Relaxed structures: Fm-3m ThP(100) on P6/mmm LaZn5(10-10)

4 cells of ThP(100) on 3 of LaZn5(10-10), with [011] along [0001]; the film is strained by +1.0% and −2.0% in the plane and +0.3% along its normal. The learned potential PET-MAD placed the film on the substrate, for up to three pairs of terminations. DFT then relaxed up to 6 Å on each side of the interface, with the rest of the substrate held and the rest of the film rigid, and the same atoms of each slab alone.

The interface (9 La, 16 P, 16 Th and 45 Zn atoms), relaxed in r2SCAN+rVV10:
86
Lattice="4.1829 0 0 0 16.2294 0 0 0 38.4" pbc="T T F"
Zn 2.087 1.277 7.486
Zn 2.086 4.127 7.49
Zn 2.087 6.687 7.486
Zn 2.086 9.537 7.49
Zn 2.087 12.097 7.486
Zn 2.086 14.946 7.49
Zn 4.177 2.7 7.84
Zn 4.177 8.11 7.84
Zn 4.177 13.519 7.84
La 0 5.407 9.499
La 0 10.817 9.499
La 0 16.227 9.499
Zn 2.089 2.702 9.661
Zn 2.089 8.112 9.661
Zn 2.089 13.522 9.661
Zn 4.181 2.702 11.127
Zn 4.181 8.111 11.127
Zn 4.181 13.521 11.127
Zn 2.09 1.341 11.901
Zn 2.091 4.071 11.894
Zn 2.09 6.751 11.901
Zn 2.091 9.48 11.894
Zn 2.09 12.161 11.901
Zn 2.091 14.89 11.894
Zn 0 0 12.641
Zn 0 5.41 12.641
Zn 0 10.82 12.641
Zn 2.091 0 14.203
La 0 2.705 14.203
Zn 2.091 5.41 14.203
La 0 8.115 14.203
Zn 2.091 10.82 14.203
La 0 13.524 14.203
Zn 0 0 15.72
Zn 0 5.41 15.72
Zn 0 10.82 15.78
Zn 2.091 1.337 16.597
Zn 2.091 4.078 16.597
Zn 2.091 6.739 16.583
Zn 2.092 9.506 16.564
Zn 2.091 12.138 16.565
Zn 2.091 14.906 16.582
Zn 0 2.711 17.342
Zn 0 8.181 17.269
Zn 0 13.468 17.27
La 0 5.462 18.8
Zn 2.091 8.2 18.844
Zn 2.091 13.445 18.844
La 0 16.189 18.8
Zn 2.091 2.704 18.959
La 0 10.824 19.017
Zn 0 8.105 20.122
Zn 0 13.545 20.121
Zn 0 2.714 20.194
P 0 6.664 22.094
P 0 10.824 22.14
P 0 14.983 22.094
Th 2.091 0.753 22.189
Th 2.092 4.665 22.189
Th 2.091 8.785 22.179
Th 2.091 12.863 22.179
P 0 2.708 22.45
P 2.092 0.667 25.074
P 2.092 4.751 25.073
Th 0 6.775 25.09
P 2.091 8.796 25.078
Th 0 10.824 25.072
P 2.092 12.852 25.078
Th 0 14.873 25.091
Th 0 2.709 25.199
Th 2.092 0.68 28.014
P 0 2.708 28.024
Th 2.092 4.738 28.014
P 0 6.765 28.024
Th 2.092 8.795 28.014
P 0 10.823 28.024
Th 2.092 12.852 28.014
P 0 14.88 28.024
Th 0.006 2.705 30.807
Th 0.006 6.762 30.807
Th 0.006 10.819 30.807
Th 0.006 14.877 30.807
P 2.099 0.676 31.011
P 2.099 4.734 31.011
P 2.099 8.791 31.011
P 2.099 12.848 31.011

The strained slab of Fm-3m ThP(100) alone (16 P and 16 Th atoms), relaxed in r2SCAN+rVV10:
32
Lattice="4.1829 0 0 0 16.2294 0 0 0 22.4" pbc="T T F"
P 0.003 2.709 6.726
P 0.003 6.766 6.726
P 0.003 10.823 6.726
P 0.003 14.881 6.726
Th 2.094 0.68 6.949
Th 2.094 4.737 6.949
Th 2.094 8.795 6.949
Th 2.094 12.852 6.949
P 2.092 0.681 9.746
Th 0 2.71 9.747
P 2.092 4.739 9.746
Th 0 6.767 9.747
P 2.092 8.796 9.746
Th 0 10.825 9.747
P 2.092 12.853 9.746
Th 0 14.882 9.747
Th 2.09 0.682 12.651
P 4.181 2.71 12.661
Th 2.09 4.739 12.651
P 4.181 6.767 12.661
Th 2.09 8.796 12.651
P 4.181 10.824 12.661
Th 2.09 12.854 12.651
P 4.181 14.882 12.661
Th 0.004 2.706 15.444
Th 0.004 6.763 15.444
Th 0.004 10.821 15.444
Th 0.004 14.878 15.444
P 2.097 0.678 15.648
P 2.097 4.735 15.648
P 2.097 8.793 15.648
P 2.097 12.85 15.648

The interface (9 La, 16 P, 16 Th and 45 Zn atoms), relaxed in r2SCAN+rVV10:
86
Lattice="4.1829 0 0 0 16.2294 0 0 0 38.4" pbc="T T F"
Zn 4.174 5.402 7.219
Zn 4.174 10.812 7.219
Zn 4.174 16.221 7.219
Zn 2.084 1.282 7.987
Zn 2.086 4.118 7.992
Zn 2.084 6.692 7.987
Zn 2.086 9.528 7.992
Zn 2.084 12.102 7.987
Zn 2.086 14.937 7.992
Zn 4.177 2.699 8.322
Zn 4.177 8.109 8.322
Zn 4.177 13.518 8.322
La 0.002 -0.002 10.201
Zn 2.09 2.702 10.165
La 0.002 5.408 10.201
Zn 2.09 8.112 10.165
La 0.002 10.818 10.201
Zn 2.09 13.522 10.165
Zn 4.182 2.702 11.734
Zn 4.182 8.112 11.734
Zn 4.182 13.522 11.734
Zn 2.091 1.353 12.476
Zn 2.091 4.057 12.476
Zn 2.091 6.762 12.476
Zn 2.091 9.467 12.476
Zn 2.091 12.172 12.476
Zn 2.091 14.877 12.476
Zn 0 0 13.257
Zn 0 5.41 13.257
Zn 0 10.82 13.257
Zn 2.092 0.002 14.776
La 0 2.731 14.807
Zn 2.092 5.413 14.831
Zn 2.092 10.819 14.837
La 0 13.501 14.809
La 0 8.118 14.85
Zn 0.001 0.001 16.291
Zn 0.001 5.44 16.424
Zn 0.001 10.796 16.435
Zn 2.093 1.324 17.074
Zn 2.093 14.911 17.077
Zn 2.093 4.098 17.16
Zn 2.093 6.756 17.245
Zn 2.093 12.14 17.171
Zn 2.093 9.482 17.253
Zn 0.001 2.709 17.863
Zn 0.002 13.528 17.873
Zn 0.002 8.121 18.009
Zn 2.093 2.642 19.327
Zn 2.094 13.599 19.34
La 0.003 0.013 19.432
La 0.003 5.286 19.566
Zn 2.093 8.119 19.628
La 0.003 10.946 19.579
P 0.006 8.174 22.262
P 0.005 0.049 22.384
Th 2.097 2.153 22.383
P 0.005 4.181 22.404
P 0.005 12.151 22.402
Th 2.097 14.174 22.389
Th 2.097 6.204 22.548
Th 2.097 10.137 22.557
Th 0.005 0.053 25.32
P 2.097 2.077 25.289
Th 0.005 4.113 25.34
Th 0.005 8.168 25.336
Th 0.005 12.224 25.341
P 2.097 14.261 25.291
P 2.097 6.139 25.367
P 2.097 10.198 25.37
Th 2.097 2.082 28.247
Th 2.097 6.139 28.247
Th 2.097 10.197 28.247
Th 2.097 14.254 28.247
P 0.005 0.052 28.258
P 0.005 4.11 28.258
P 0.005 8.167 28.258
P 0.005 12.224 28.258
Th 0.011 0.049 31.04
Th 0.011 4.106 31.04
Th 0.011 8.164 31.04
Th 0.011 12.221 31.04
P 2.103 2.078 31.245
P 2.103 6.135 31.245
P 2.103 10.193 31.245
P 2.103 14.25 31.245
